Relaxed crystal structures

Y3AlO6 (R-3), relaxed in r2SCANh:
{"group": "R-3", "cell": {"a": 9.228, "c": 10.556}, "sites": [["Y", "18f", 0.042, 0.2681, 0.2022], ["Al", "3a", 0, 0, 0], ["Al", "3b", 0, 0, 0.5], ["O", "18f", 0.0285, 0.1955, 0.4033], ["O", "18f", 0.1809, 0.1536, 0.1089]]}

Lu3ScO6 (R-3), relaxed in HSE06:
{"group": "R-3", "cell": {"a": 9.281, "c": 10.819}, "sites": [["Lu", "18f", 0.0411, 0.2667, 0.2064], ["Sc", "3a", 0, 0, 0], ["Sc", "3b", 0, 0, 0.5], ["O", "18f", 0.0277, 0.1862, 0.8775], ["O", "18f", 0.0265, 0.211, 0.4027]]}

LuY3O6 (R-3), relaxed in HSE06:
{"group": "R-3", "cell": {"a": 9.533, "c": 11.191}, "sites": [["Y", "18f", 0.0396, 0.2662, 0.2087], ["Lu", "3a", 0, 0, 0], ["Lu", "3b", 0, 0, 0.5], ["O", "18f", 0.0277, 0.1874, 0.8728], ["O", "18f", 0.0271, 0.2164, 0.4029]]}

Mg3WO6 (R-3), relaxed in r2SCANh:
{"group": "R-3", "cell": {"a": 8.597, "c": 10.134}, "sites": [["Mg", "18f", 0.0421, 0.2696, 0.2077], ["W", "3a", 0, 0, 0], ["W", "3b", 0, 0, 0.5], ["O", "18f", 0.025, 0.1977, 0.3975], ["O", "18f", 0.186, 0.165, 0.114]]}

Sc3CrO6 (R-3), relaxed in r2SCANh:
{"group": "R-3", "cell": {"a": 8.754, "c": 10.202}, "sites": [["Sc", "18f", 0.0427, 0.2673, 0.2049], ["Cr", "3a", 0, 0, 0], ["Cr", "3b", 0, 0, 0.5], ["O", "18f", 0.0249, 0.2084, 0.4009], ["O", "18f", 0.1866, 0.1593, 0.1212]]}

ScAl3O6 (Pna21), relaxed in HSE06:
{"group": "Pna2_1", "cell": {"a": 4.98, "b": 8.418, "c": 9.34}, "sites": [["Al", "4a", 0.6754, 0.8377, 0], ["Al", "4a", 0.1833, 0.3478, 0.7669], ["Al", "4a", 0.8563, 0.6523, 0.706], ["Sc", "4a", 0.6542, 0.452, 0.9879], ["O", "4a", 0.3472, 0.8349, 0.8944], ["O", "4a", 0.0149, 0.4839, 0.6308], ["O", "4a", 0.5353, 0.6843, 0.6408], ["O", "4a", 0.509, 0.6755, 0.113], ["O", "4a", 0.8594, 0.3144, 0.8535], ["O", "4a", 0.3122, 0.5044, 0.8861]]}

Sc3AlO6 (R3), relaxed in HSE06:
{"group": "R3", "cell": {"a": 5.189, "c": 13.838}, "sites": [["Sc", "3a", 0, 0, 0.355], ["Sc", "3a", 0, 0, 0.6381], ["Sc", "3a", 0, 0, 0.8506], ["Al", "3a", 0, 0, 0.1448], ["O", "9b", 0.282, -0.0118, 0.2396], ["O", "9b", 0.3393, 0.3007, 0.0786]]}

Sc3AlO6 (Ia-3), relaxed in HSE06:
{"group": "Ia-3", "cell": {"a": 9.594}, "sites": [["Sc", "24d", 0.9604, 0, 0.25], ["Al", "8b", 0.25, 0.25, 0.25], ["O", "48e", 0.3838, 0.1634, 0.3786]]}
